Relaxed surfaces of Ta3Ti17C16PtAu11 (P3m1)

Miller indices refer to the conventional cell with roughly a = 6.2 Å, c = 18.5 Å. A slab's termination, or an adsorbate's site, needn't be the most stable one. Unless it was free, the lattice is the bulk crystal's, which may come from another functional.

A (0001) slab (11 Au, 16 C, 1 Pt, 3 Ta and 17 Ti atoms), relaxed in RPBE with the first 24 atoms held:
48
Lattice="6.2382 0 0 -3.1191 5.4025 0 0 0 31.438" pbc="T T F"
Au 1.56 0.901 6.234
Au 4.678 0.901 6.234
Au 0 3.602 6.246
Au 3.119 3.601 6.234
Ti 0 1.788 8.393
Ti 3.119 1.801 8.399
Ti -1.571 4.509 8.393
Ti 1.571 4.509 8.393
C 0 0 9.454
C 3.119 0.005 9.454
C 1.564 2.699 9.454
C 4.674 2.699 9.454
Ti 1.57 0.907 10.82
Ti 4.668 0.907 10.82
Ta 0 3.602 10.823
Ti 3.119 3.589 10.82
C 0 1.8 12.036
C 3.119 1.801 12.031
C -1.56 4.502 12.036
C 1.56 4.502 12.036
Ta 0 0 13.303
Ti -1.559 2.702 13.299
Ti 1.559 2.702 13.299
Ti 0 5.401 13.299
C 1.558 0.899 14.57
C 4.68 0.899 14.57
C 0 3.602 14.576
C 3.119 3.604 14.57
Ti 0 1.809 15.795
Ta 3.119 1.801 15.778
Ti -1.552 4.498 15.795
Ti 1.552 4.498 15.795
C -1.553 2.705 17.135
C 1.553 2.705 17.135
C 0 5.395 17.135
C 0 0 17.152
Ti 1.571 0.907 18.25
Ti 4.668 0.907 18.25
Ti 0 3.602 18.226
Ti 3.119 3.589 18.25
Pt 3.119 1.801 20.213
Au 0 1.811 20.386
Au -1.551 4.497 20.386
Au 1.551 4.497 20.386
Au 0 0 22.728
Au 3.119 0.066 22.694
Au 1.617 2.668 22.694
Au 4.621 2.668 22.694

A (0001) slab with H added as an adsorbate (11 Au, 16 C, 1 H, 1 Pt, 3 Ta and 17 Ti atoms), relaxed in RPBE with the first 24 atoms held:
49
Lattice="6.2382 0 0 -3.1191 5.4025 0 0 0 31.438" pbc="T T F"
Au 1.56 0.901 6.234
Au 4.678 0.901 6.234
Au 0 3.602 6.246
Au 3.119 3.601 6.234
Ti 0 1.788 8.393
Ti 3.119 1.801 8.399
Ti -1.571 4.509 8.393
Ti 1.571 4.509 8.393
C 0 0 9.454
C 3.119 0.005 9.454
C 1.564 2.699 9.454
C 4.674 2.699 9.454
Ti 1.57 0.907 10.82
Ti 4.668 0.907 10.82
Ta 0 3.602 10.823
Ti 3.119 3.589 10.82
C 0 1.8 12.036
C 3.119 1.801 12.031
C -1.56 4.502 12.036
C 1.56 4.502 12.036
Ta 0 0 13.303
Ti -1.559 2.702 13.299
Ti 1.559 2.702 13.299
Ti 0 5.401 13.299
C 1.558 0.899 14.571
C 4.68 0.899 14.571
C 0 3.602 14.576
C 3.119 3.603 14.571
Ti 0 1.811 15.795
Ta 3.119 1.801 15.779
Ti -1.551 4.497 15.795
Ti 1.551 4.497 15.795
C -1.554 2.705 17.139
C 1.554 2.705 17.139
C 0 5.396 17.14
C 0 0.001 17.164
Ti 1.575 0.91 18.247
Ti 4.663 0.91 18.247
Ti 0 3.602 18.225
Ti 3.119 3.584 18.246
Pt 3.119 1.801 20.243
Au 0 1.803 20.382
Au -1.558 4.501 20.382
Au 1.558 4.501 20.382
Au 3.119 0.112 22.741
Au 1.656 2.647 22.743
Au 4.582 2.647 22.743
Au 3.119 5.401 22.715
H 0 3.596 23.047

A (0001) slab with H added as an adsorbate (11 Au, 16 C, 1 H, 1 Pt, 3 Ta and 17 Ti atoms), relaxed in RPBE with the first 24 atoms held:
49
Lattice="6.2382 0 0 -3.1191 5.4025 0 0 0 31.438" pbc="T T F"
Au 1.56 0.901 6.234
Au 4.678 0.901 6.234
Au 0 3.602 6.246
Au 3.119 3.601 6.234
Ti 0 1.788 8.393
Ti 3.119 1.801 8.399
Ti -1.571 4.509 8.393
Ti 1.571 4.509 8.393
C 0 0 9.454
C 3.119 0.005 9.454
C 1.564 2.699 9.454
C 4.674 2.699 9.454
Ti 1.57 0.907 10.82
Ti 4.668 0.907 10.82
Ta 0 3.602 10.823
Ti 3.119 3.589 10.82
C 0 1.8 12.036
C 3.119 1.801 12.031
C -1.56 4.502 12.036
C 1.56 4.502 12.036
Ta 0 0 13.303
Ti -1.559 2.702 13.299
Ti 1.559 2.702 13.299
Ti 0 5.401 13.299
C 1.558 0.899 14.57
C 4.681 0.899 14.57
C 0 3.602 14.578
C 3.119 3.604 14.57
Ti 0 1.81 15.793
Ta 3.119 1.801 15.778
Ti -1.552 4.497 15.793
Ti 1.552 4.497 15.793
C -1.554 2.705 17.136
C 1.554 2.705 17.136
C 0 5.396 17.136
C 0 0 17.159
Ti 1.571 0.907 18.245
Ti 4.667 0.907 18.245
Ti 0 3.602 18.227
Ti 3.119 3.589 18.245
Pt 3.119 1.801 20.205
Au 0 1.807 20.39
Au -1.555 4.499 20.39
Au 1.555 4.499 20.39
Au 0 0 22.73
Au -1.488 2.743 22.773
Au 1.488 2.743 22.773
Au 0 5.319 22.773
H 3.119 1.801 23.076

A (0001) slab with H added as an adsorbate (11 Au, 16 C, 1 H, 1 Pt, 3 Ta and 17 Ti atoms), relaxed in RPBE with the first 24 atoms held:
49
Lattice="6.2382 0 0 -3.1191 5.4025 0 0 0 31.438" pbc="T T F"
Au 0 0 6.214
Au 3.119 0.067 6.248
Au 1.618 2.668 6.248
Au 4.621 2.668 6.248
Au 0 1.811 8.555
Au -1.551 4.497 8.555
Au 1.551 4.497 8.555
Pt 3.119 1.801 8.729
Ti 1.569 0.906 10.696
Ti 4.669 0.906 10.696
Ti 0 3.602 10.722
Ti 3.119 3.591 10.696
C 0 0 11.783
C -1.553 2.705 11.801
C 1.553 2.705 11.801
C 0 5.395 11.801
Ti 0 1.809 13.149
Ti -1.552 4.498 13.149
Ti 1.552 4.498 13.149
Ta 3.119 1.801 13.164
C 1.558 0.899 14.368
C 4.68 0.899 14.368
C 0 3.602 14.363
C 3.119 3.603 14.368
Ta 0 0 15.634
Ti -1.559 2.702 15.638
Ti 1.559 2.701 15.641
Ti 0 5.402 15.638
C 0.001 1.801 16.9
C 3.119 1.801 16.904
C -1.559 4.502 16.899
C 1.56 4.502 16.9
Ti 1.571 0.906 18.117
Ti 4.668 0.907 18.108
Ta 0.001 3.601 18.113
Ti 3.12 3.589 18.117
C 3.118 0.005 19.474
C 1.564 2.698 19.479
C 4.674 2.7 19.474
C -3.117 5.401 19.472
Ti 3.135 1.792 20.543
Ti -1.571 4.509 20.542
Ti -0.015 1.778 20.552
Ti 1.572 4.526 20.552
Au 1.561 0.907 22.672
Au 0.006 3.598 22.661
Au 3.114 3.597 22.672
Au 4.676 0.902 22.843
H 4.666 0.908 24.504

A (0001) slab with OH added as an adsorbate (11 Au, 16 C, 1 H, 1 O, 1 Pt, 3 Ta and 17 Ti atoms), relaxed in RPBE with the first 24 atoms held:
50
Lattice="6.2382 0 0 -3.1191 5.4025 0 0 0 31.438" pbc="T T F"
Au 0 0 6.214
Au 3.119 0.067 6.248
Au 1.618 2.668 6.248
Au 4.621 2.668 6.248
Au 0 1.811 8.555
Au -1.551 4.497 8.555
Au 1.551 4.497 8.555
Pt 3.119 1.801 8.729
Ti 1.569 0.906 10.696
Ti 4.669 0.906 10.696
Ti 0 3.602 10.722
Ti 3.119 3.591 10.696
C 0 0 11.783
C -1.553 2.705 11.801
C 1.553 2.705 11.801
C 0 5.395 11.801
Ti 0 1.809 13.149
Ti -1.552 4.498 13.149
Ti 1.552 4.498 13.149
Ta 3.119 1.801 13.164
C 1.558 0.899 14.368
C 4.68 0.899 14.368
C 0 3.602 14.363
C 3.119 3.603 14.368
Ta 0 0 15.633
Ti -1.559 2.701 15.64
Ti 1.559 2.702 15.639
Ti 0 5.401 15.639
C 0 1.801 16.902
C 3.119 1.801 16.903
C -1.559 4.501 16.902
C 1.56 4.502 16.902
Ti 1.571 0.907 18.114
Ti 4.667 0.904 18.115
Ta 0.004 3.604 18.118
Ti 3.117 3.59 18.115
C 0.005 0.003 19.466
C 3.117 0.005 19.481
C 1.563 2.697 19.481
C 4.671 2.697 19.478
Ti -0.009 1.778 20.545
Ti 3.116 1.799 20.53
Ti -1.583 4.506 20.545
Ti 1.598 4.524 20.575
Au 0.04 3.625 22.631
Au 1.504 0.868 22.653
Au 4.638 0.94 22.714
Au 3.134 3.546 22.714
O 3.798 2.193 24.531
H 4.495 2.596 25.078

A (0001) slab with OH added as an adsorbate (11 Au, 16 C, 1 H, 1 O, 1 Pt, 3 Ta and 17 Ti atoms), relaxed in RPBE with the first 24 atoms held:
50
Lattice="6.2382 0 0 -3.1191 5.4025 0 0 0 31.438" pbc="T T F"
Au 0 0 6.214
Au 3.119 0.067 6.248
Au 1.618 2.668 6.248
Au 4.621 2.668 6.248
Au 0 1.811 8.555
Au -1.551 4.497 8.555
Au 1.551 4.497 8.555
Pt 3.119 1.801 8.729
Ti 1.569 0.906 10.696
Ti 4.669 0.906 10.696
Ti 0 3.602 10.722
Ti 3.119 3.591 10.696
C 0 0 11.783
C -1.553 2.705 11.801
C 1.553 2.705 11.801
C 0 5.395 11.801
Ti 0 1.809 13.149
Ti -1.552 4.498 13.149
Ti 1.552 4.498 13.149
Ta 3.119 1.801 13.164
C 1.558 0.899 14.368
C 4.68 0.899 14.368
C 0 3.602 14.363
C 3.119 3.603 14.368
Ta 0 0 15.634
Ti 3.119 0 15.64
Ti -1.559 2.701 15.639
Ti 1.559 2.701 15.639
C 0 1.8 16.902
C 3.119 1.801 16.904
C -1.559 4.502 16.901
C 1.559 4.502 16.901
Ti 1.567 0.909 18.117
Ti 4.671 0.909 18.117
Ta 0 3.598 18.113
Ti 3.119 3.589 18.112
C 3.119 0.006 19.475
C 1.567 2.701 19.477
C 4.671 2.701 19.477
C 3.119 5.4 19.477
Ti 3.119 1.801 20.531
Ti -1.572 4.51 20.539
Ti 1.572 4.51 20.539
Ti 0 1.787 20.585
Au 1.557 0.903 22.683
Au 4.681 0.903 22.683
Au 0 3.592 22.671
Au 3.119 3.602 22.651
O 3.119 0.025 24.349
H 3.119 0.07 25.322

A (0001) slab with OH added as an adsorbate (11 Au, 16 C, 1 H, 1 O, 1 Pt, 3 Ta and 17 Ti atoms), relaxed in RPBE with the first 24 atoms held:
50
Lattice="6.2382 0 0 -3.1191 5.4025 0 0 0 31.438" pbc="T T F"
Au 0 0 6.214
Au 3.119 0.067 6.248
Au 1.618 2.668 6.248
Au 4.621 2.668 6.248
Au 0 1.811 8.555
Au -1.551 4.497 8.555
Au 1.551 4.497 8.555
Pt 3.119 1.801 8.729
Ti 1.569 0.906 10.696
Ti 4.669 0.906 10.696
Ti 0 3.602 10.722
Ti 3.119 3.591 10.696
C 0 0 11.783
C -1.553 2.705 11.801
C 1.553 2.705 11.801
C 0 5.395 11.801
Ti 0 1.809 13.149
Ti -1.552 4.498 13.149
Ti 1.552 4.498 13.149
Ta 3.119 1.801 13.164
C 1.558 0.899 14.368
C 4.68 0.899 14.368
C 0 3.602 14.363
C 3.119 3.603 14.368
Ta 0 0 15.632
Ti -1.559 2.702 15.641
Ti 1.559 2.702 15.641
Ti 0 5.401 15.641
C 0 1.801 16.903
C 3.119 1.801 16.902
C -1.559 4.502 16.903
C 1.559 4.502 16.903
Ti 1.569 0.906 18.114
Ti 4.669 0.906 18.114
Ta 0 3.602 18.123
Ti 3.119 3.591 18.114
C 0 0 19.467
C 3.119 0.007 19.481
C 1.565 2.698 19.481
C 4.673 2.698 19.48
Ti 3.119 1.801 20.518
Ti -0.001 1.768 20.559
Ti -1.589 4.518 20.559
Ti 1.59 4.519 20.562
Au 0.002 3.603 22.635
Au 1.57 0.907 22.689
Au 4.66 0.911 22.693
Au 3.119 3.581 22.693
O 3.16 1.824 24.411
H 3.217 1.857 25.383

A (0001) slab with OH added as an adsorbate (11 Au, 16 C, 1 H, 1 O, 1 Pt, 3 Ta and 17 Ti atoms), relaxed in RPBE with the first 24 atoms held:
50
Lattice="6.2382 0 0 -3.1191 5.4025 0 0 0 31.438" pbc="T T F"
Au 0 0 6.214
Au 3.119 0.067 6.248
Au 1.618 2.668 6.248
Au 4.621 2.668 6.248
Au 0 1.811 8.555
Au -1.551 4.497 8.555
Au 1.551 4.497 8.555
Pt 3.119 1.801 8.729
Ti 1.569 0.906 10.696
Ti 4.669 0.906 10.696
Ti 0 3.602 10.722
Ti 3.119 3.591 10.696
C 0 0 11.783
C -1.553 2.705 11.801
C 1.553 2.705 11.801
C 0 5.395 11.801
Ti 0 1.809 13.149
Ti -1.552 4.498 13.149
Ti 1.552 4.498 13.149
Ta 3.119 1.801 13.164
C 1.558 0.899 14.368
C 4.68 0.899 14.368
C 0 3.602 14.363
C 3.119 3.603 14.368
Ta 0 0 15.635
Ti 3.119 0 15.64
Ti -1.559 2.701 15.64
Ti 1.559 2.701 15.64
C 0 1.8 16.901
C 3.119 1.801 16.906
C -1.56 4.502 16.901
C 1.56 4.502 16.901
Ti 1.566 0.904 18.119
Ti 4.672 0.904 18.119
Ta 0 3.602 18.112
Ti 3.119 3.594 18.119
C 0 0 19.488
C 3.119 0.009 19.474
C 1.567 2.697 19.474
C 4.671 2.697 19.474
Ti 3.119 1.801 20.527
Ti 0 1.808 20.559
Ti -1.553 4.498 20.559
Ti 1.553 4.498 20.559
Au 1.549 0.894 22.665
Au 4.69 0.894 22.665
Au 0 3.602 22.692
Au 3.119 3.614 22.665
O 0 3.602 24.799
H 0 3.602 25.766
